Relaxed surfaces of KZnN (P63/mmc)

Miller indices refer to the conventional cell with roughly a = 3.5 Å, c = 9.4 Å. A slab's termination, or an adsorbate's site, needn't be the most stable one. Unless it was free, the lattice is the bulk crystal's, which may come from another functional.

A (11-22) slab (14 K, 14 N and 14 Zn atoms), relaxed in r2SCAN with the first 16 atoms held:
42
Lattice="5.9763 0 0 0 10.1533 0 0 0 26.9178" pbc="T T F"
Zn 0.996 0.486 11.836
N 4.98 0.486 11.836
Zn 1.992 5.563 11.836
N 3.984 5.563 11.836
K 2.988 2.732 12.648
K 0 7.808 12.648
N 0.996 4.977 13.459
Zn 4.98 4.977 13.459
N 1.992 10.053 13.459
Zn 3.984 10.053 13.459
K 0 2.145 14.27
K 2.988 7.222 14.27
Zn 1.992 4.39 15.081
N 3.984 4.39 15.081
Zn 0.996 9.467 15.081
N 4.98 9.467 15.081
K 5.832 4.646 7.519
K 4.876 8.746 7.784
K 2.992 2.965 8.196
N 3.997 6.209 8.395
N 5.022 1.457 8.482
Zn 0.689 1.105 9.145
Zn 2.327 6.111 9.074
Zn 4.094 0.979 10.176
N 0.894 5.971 10.2
Zn 4.887 6.019 10.16
N 2.116 1.115 10.291
K 2.893 8.523 10.856
K 5.971 3.406 10.982
K 5.971 6.547 15.936
K 2.893 1.43 16.062
N 2.116 8.839 16.627
N 0.894 3.982 16.718
Zn 4.094 8.975 16.742
Zn 4.887 3.934 16.758
Zn 2.327 3.842 17.844
Zn 0.689 8.849 17.773
N 5.022 8.497 18.435
N 3.997 3.744 18.522
K 2.992 6.989 18.722
K 4.876 1.208 19.134
K 5.832 5.308 19.399

A (11-22) slab (14 K, 14 N and 14 Zn atoms), relaxed in r2SCAN with the first 18 atoms held:
42
Lattice="5.9763 0 0 0 10.1533 0 0 0 26.1065" pbc="T T F"
K 2.988 3.904 11.025
K 0 8.981 11.025
N 1.992 1.073 11.836
Zn 3.984 1.073 11.836
N 0.996 6.149 11.836
Zn 4.98 6.149 11.836
K 0 3.318 12.648
K 2.988 8.394 12.648
Zn 0.996 0.486 13.459
N 4.98 0.486 13.459
Zn 1.992 5.563 13.459
N 3.984 5.563 13.459
K 2.988 2.732 14.27
K 0 7.808 14.27
N 0.996 4.977 15.081
Zn 4.98 4.977 15.081
N 1.992 10.053 15.081
Zn 3.984 10.053 15.081
K 0.232 0.517 7.022
K 2.756 5.594 7.022
N 1.934 1.855 8.439
N 1.055 6.931 8.439
K 0.136 3.865 8.574
K 2.852 8.941 8.574
Zn 3.631 1.747 9.051
Zn 5.333 6.824 9.051
Zn 1.063 1.467 10.19
N 5.056 1.65 10.205
Zn 1.925 6.544 10.19
N 3.908 6.727 10.205
K 5.886 2.065 16.224
K 3.079 7.142 16.224
N 3.847 4.35 16.558
N 5.117 9.427 16.558
Zn 1.906 4.541 16.814
Zn 1.082 9.618 16.814
Zn 5.203 4.543 17.79
Zn 3.762 9.62 17.79
N 0.905 4.426 18.448
N 2.083 9.503 18.448
K 2.179 2.177 19.214
K 0.809 7.253 19.214

A (11-20) slab (12 K, 12 N and 12 Zn atoms), relaxed in r2SCAN:
36
Lattice="5.9763 0 0 0 9.5491 0 0 0 25.9113" pbc="T T F"
K 5.905 6.281 6.947
K 3.875 0.535 7.945
N 3.863 7.315 7.94
Zn 2.227 7.324 8.702
K 3.095 4.309 8.984
N 4.981 2.452 9.381
N 0.782 6.939 9.732
Zn 4.759 7.102 9.665
Zn 0.72 2.333 9.925
Zn 4.046 2.243 11.121
N 2.094 2.391 11.147
K 0.037 9.273 11.104
K 5.858 4.804 11.199
Zn 1.959 6.929 11.401
N 3.904 6.916 11.417
N 5.044 2.116 12.822
Zn 1.018 2.233 12.84
K 3.015 9.379 12.85
K 2.961 4.605 13.061
N 0.932 6.891 13.089
Zn 4.959 7.007 13.071
N 2.072 2.141 14.494
Zn 4.017 2.155 14.51
K 0.118 0.03 14.712
K 5.939 4.498 14.807
Zn 1.931 7.018 14.79
N 3.883 7.166 14.764
Zn 5.256 7.108 15.986
N 5.195 2.165 16.179
Zn 1.217 2.327 16.246
N 0.996 7.226 16.53
K 2.882 9.083 16.927
Zn 3.749 2.549 17.209
N 2.113 2.541 17.971
K 2.101 5.309 17.967
K 0.071 1.506 18.964

A (10-11) slab (20 K, 20 N and 20 Zn atoms), relaxed in r2SCAN:
60
Lattice="6.9009 0 0 1.7252 10.0057 0 0 0 29.819" pbc="T T F"
K 3.414 2.746 7.721
K 6.892 0.186 7.752
K 6.708 3.801 8.495
Zn 3.459 6.734 8.618
Zn 6.943 6.891 8.608
N 5.223 6.371 8.902
N 1.768 7.347 9.02
N 1.672 1.838 9.511
N 5.189 1.762 9.505
Zn 3.432 1.575 10.369
Zn 6.894 1.564 10.484
K 3.511 9.148 10.552
K 6.871 9.174 10.646
Zn 5.197 6.349 10.951
Zn 1.751 6.508 10.974
K 1.759 3.631 11.831
N 6.926 6.34 11.834
K 5.125 3.553 11.893
N 3.474 6.398 11.853
N 3.444 1.02 12.331
N 6.884 1.031 12.392
Zn 1.735 0.776 13.277
Zn 5.145 0.773 13.31
K 1.734 8.244 13.5
K 5.176 8.191 13.473
Zn 3.455 5.627 13.704
Zn 6.921 5.616 13.701
N 1.736 5.337 14.622
N 5.189 5.324 14.601
K 3.434 2.785 14.935
K 6.917 2.759 14.884
N 1.714 0.207 15.197
N 5.162 0.22 15.218
Zn 1.721 9.923 16.115
Zn 5.156 9.933 16.118
K 3.442 7.305 16.319
K 6.9 7.358 16.346
Zn 1.716 4.767 16.542
Zn 5.206 4.771 16.509
N 3.467 4.512 17.427
N 6.908 4.524 17.488
K 5.226 1.99 17.926
K 1.692 1.912 17.988
N 1.702 9.151 17.966
N 5.15 9.209 17.985
Zn 3.425 9.042 18.845
Zn 6.879 9.201 18.868
K 5.206 6.375 19.173
Zn 3.457 3.98 19.335
K 1.665 6.402 19.267
Zn 6.919 3.969 19.45
N 1.779 3.706 20.308
N 5.162 3.782 20.314
N 3.408 8.202 20.799
N 6.853 9.178 20.917
Zn 5.133 8.659 21.211
Zn 1.717 8.815 21.201
K 3.643 1.743 21.324
K 6.937 2.797 22.098
K 3.459 5.358 22.067

A (0001) slab (8 K, 8 N and 8 Zn atoms), relaxed in r2SCAN:
24
Lattice="3.4504 0 0 0 5.9763 0 0 0 34.6581" pbc="T T F"
K 0 5.91 7.941
N 1.725 0.963 9.95
Zn 0 2.069 9.999
Zn 1.725 4.923 10.195
N 0 3.992 10.454
K 0 0.038 12.506
K 1.725 2.944 12.503
Zn 1.725 0.993 14.947
Zn 0 3.985 14.918
N 1.725 4.981 14.93
N 0 1.991 14.978
K 1.725 2.995 17.318
K 0 5.969 17.34
N 1.725 0.997 19.68
Zn 0 1.995 19.712
N 0 3.984 19.728
Zn 1.725 4.979 19.74
K 0 0.044 22.155
K 1.725 2.951 22.152
N 1.725 4.973 24.204
Zn 0 4.041 24.463
Zn 1.725 0.919 24.66
N 0 2.025 24.708
K 1.725 3.054 26.717
